Relaxed structures from a DFT study of these cases:
- W in place of one Si atom in the top plane of the Ru/Si-terminated CsCl-type RuSi(110) surface
- W in place of one Si atom 2.1 Å below the Ru/Si-terminated CsCl-type RuSi(110) surface
- W in place of one Si atom 4.2 Å below the Ru/Si-terminated CsCl-type RuSi(110) surface

They can include metastable forms, forms that only their symmetry keeps from distorting, and reference structures, such as a clean host or a free molecule. Many lattices were held, and may come from another functional. Learned potentials proposed many of the starting structures, and made any amorphous part.

A slab (36 Ru, 35 Si and 1 W atoms), relaxed in rev-vdW-DF2 with the first 24 atoms held:
72
Lattice="8.7915 0 0 -2.9305 8.2887 0 0 0 23.9" pbc="T T F"
Ru 4.396 0 5.5
Si 1.954 0.691 5.5
Ru -0.488 1.381 5.5
Si 5.861 2.072 5.5
Ru 3.419 2.763 5.5
Si 0.977 3.454 5.5
Ru -1.465 4.144 5.5
Si 4.884 4.835 5.5
Ru 2.442 5.526 5.5
Si 0 6.216 5.5
Ru -2.442 6.907 5.5
Si 3.907 7.598 5.5
Si 0 0 7.572
Ru 6.349 0.691 7.572
Si 3.907 1.381 7.572
Ru 1.465 2.072 7.572
Si -0.977 2.763 7.572
Ru 5.373 3.454 7.572
Si 2.93 4.144 7.572
Ru 0.488 4.835 7.572
Si -1.954 5.526 7.572
Ru 4.396 6.216 7.572
Si 1.954 6.907 7.572
Ru -0.489 7.598 7.572
Ru 4.395 0 9.642
Si 1.952 0.689 9.648
Ru -0.482 1.383 9.631
Si 5.861 2.067 9.642
Ru 3.403 2.756 9.635
Si 0.981 3.452 9.642
Ru -1.466 4.144 9.618
Si 4.88 4.836 9.642
Ru 2.457 5.534 9.634
Si 0 6.221 9.642
Ru 6.342 6.905 9.631
Si 3.909 7.599 9.648
Ru 6.375 0.695 11.706
Si 3.908 1.38 11.728
Ru 1.45 2.069 11.732
Si 7.804 2.785 11.696
Ru 5.356 3.447 11.674
Si 2.93 4.144 11.721
Ru 0.504 4.84 11.674
Si -1.944 5.502 11.696
Ru 4.41 6.218 11.732
Si 1.952 6.907 11.728
Ru -0.515 7.591 11.707
Si -2.931 8.288 11.734
Ru 4.395 -0.001 13.701
Ru 3.44 2.774 13.739
Ru -1.465 4.143 13.665
Ru 2.419 5.513 13.739
Ru 8.29 1.37 13.781
Si 5.853 2.084 13.833
Si 0.96 3.478 13.822
Si 4.9 4.811 13.822
Si 0.006 6.204 13.833
Ru -2.43 6.917 13.782
Si 1.984 0.705 13.856
Si 3.876 7.583 13.856
Ru 6.27 0.67 15.787
Ru 1.492 2.135 15.772
Ru 5.453 3.476 15.769
Ru 0.406 4.814 15.769
Ru 4.366 6.155 15.772
Ru -0.411 7.62 15.788
W 8.79 0 15.943
Si 3.88 1.487 15.961
Si 2.929 4.145 16.007
Si 1.978 6.803 15.96
Si 7.831 2.643 16.07
Si -1.973 5.647 16.072

A slab (36 Ru, 35 Si and 1 W atoms), relaxed in rev-vdW-DF2 with the first 24 atoms held:
72
Lattice="8.7915 0 0 -2.9305 8.2887 0 0 0 23.9" pbc="T T F"
Ru 4.396 0 5.5
Si 1.954 0.691 5.5
Ru -0.488 1.381 5.5
Si 5.861 2.072 5.5
Ru 3.419 2.763 5.5
Si 0.977 3.454 5.5
Ru -1.465 4.144 5.5
Si 4.884 4.835 5.5
Ru 2.442 5.526 5.5
Si 0 6.216 5.5
Ru -2.442 6.907 5.5
Si 3.907 7.598 5.5
Si 0 0 7.572
Ru 6.349 0.691 7.572
Si 3.907 1.381 7.572
Ru 1.465 2.072 7.572
Si -0.977 2.763 7.572
Ru 5.373 3.454 7.572
Si 2.93 4.144 7.572
Ru 0.488 4.835 7.572
Si -1.954 5.526 7.572
Ru 4.396 6.216 7.572
Si 1.954 6.907 7.572
Ru -0.489 7.598 7.572
Ru 4.395 -0.001 9.638
Si 1.954 0.691 9.637
Ru -0.487 1.383 9.638
Si 5.857 2.067 9.643
Ru 3.414 2.761 9.637
Si 0.974 3.462 9.629
Ru 7.322 4.142 9.634
Si 4.884 4.835 9.636
Ru 2.446 5.528 9.634
Si 0.003 6.208 9.629
Ru -2.437 6.909 9.636
Si 3.911 7.604 9.643
Si 0.019 0.01 11.747
Ru 6.35 0.691 11.711
Si 3.888 1.372 11.747
Ru 1.457 2.088 11.688
Si 7.803 2.769 11.724
Ru 5.362 3.45 11.701
Si 2.931 4.159 11.721
Ru 0.488 4.835 11.702
Si 6.837 5.512 11.721
Ru 4.407 6.221 11.7
Si 1.965 6.901 11.723
Ru -0.48 7.583 11.688
Ru 3.431 2.799 13.748
Ru 7.316 4.138 13.743
Ru 2.452 5.534 13.743
Ru 6.337 6.873 13.748
Ru 8.261 1.394 13.755
Si 5.838 2.093 13.849
Si 0.972 3.456 13.835
Si 4.884 4.836 13.85
Si 0.005 6.215 13.835
Si 3.931 7.579 13.849
Ru 1.508 8.279 13.755
W 1.954 0.691 13.943
Ru 6.35 0.692 15.773
Ru 5.335 3.451 15.787
Ru 0.488 4.835 15.768
Ru 4.433 6.221 15.786
Ru 1.432 2.137 15.872
Ru -0.454 7.535 15.872
Si 0.013 0.008 15.976
Si 3.895 1.374 15.976
Si 7.763 2.804 16.002
Si 2.928 4.206 16.017
Si 6.84 5.467 16.017
Si 2.005 6.867 16.002

A slab (36 Ru, 35 Si and 1 W atoms), relaxed in rev-vdW-DF2 with the first 24 atoms held:
72
Lattice="8.7915 0 0 -2.9305 8.2887 0 0 0 23.9" pbc="T T F"
Ru 4.396 0 5.5
Si 1.954 0.691 5.5
Ru -0.488 1.381 5.5
Si 5.861 2.072 5.5
Ru 3.419 2.763 5.5
Si 0.977 3.454 5.5
Ru -1.465 4.144 5.5
Si 4.884 4.835 5.5
Ru 2.442 5.526 5.5
Si 0 6.216 5.5
Ru -2.442 6.907 5.5
Si 3.907 7.598 5.5
Si 0 0 7.572
Ru 6.349 0.691 7.572
Si 3.907 1.381 7.572
Ru 1.465 2.072 7.572
Si -0.977 2.763 7.572
Ru 5.373 3.454 7.572
Si 2.93 4.144 7.572
Ru 0.488 4.835 7.572
Si -1.954 5.526 7.572
Ru 4.396 6.216 7.572
Si 1.954 6.907 7.572
Ru -0.489 7.598 7.572
Ru 4.396 0 9.645
Si 1.955 0.675 9.641
Ru -0.486 1.381 9.64
Si 5.872 2.063 9.642
Ru 3.424 2.746 9.625
Ru -1.465 4.145 9.648
Ru 2.437 5.543 9.625
Si -0.012 6.225 9.642
Ru 6.346 6.908 9.641
Si 3.906 7.614 9.641
Si 0.984 3.459 9.651
Si 4.876 4.83 9.651
Ru 6.347 0.691 11.719
Si 3.912 1.374 11.748
Ru 1.444 2.039 11.706
Si -0.962 2.746 11.749
Ru 5.41 3.444 11.711
Ru 0.45 4.845 11.711
Si 6.822 5.543 11.749
Ru 4.416 6.249 11.707
Si 1.949 6.914 11.748
Ru -0.486 7.598 11.719
Si 0 0 11.751
W 2.93 4.144 11.805
Ru -1.466 4.145 13.745
Ru 4.396 -0.001 13.772
Ru -0.474 1.386 13.756
Ru 3.436 2.716 13.807
Ru 2.425 5.572 13.808
Ru 6.334 6.903 13.757
Si 1.95 0.667 13.892
Si 5.883 2.059 13.888
Si 0.97 3.452 13.886
Si 4.89 4.837 13.886
Si -0.023 6.23 13.888
Si 3.91 7.622 13.893
Ru 6.37 0.7 15.823
Ru 1.481 2.075 15.809
Ru 5.37 3.449 15.805
Ru 0.49 4.841 15.804
Ru 4.379 6.216 15.81
Ru -0.51 7.59 15.823
Si 0 0.001 16.022
Si -0.972 2.773 16.012
Si 2.93 4.145 16.034
Si 6.832 5.517 16.012
Si 3.925 1.328 16.066
Si 1.935 6.961 16.066
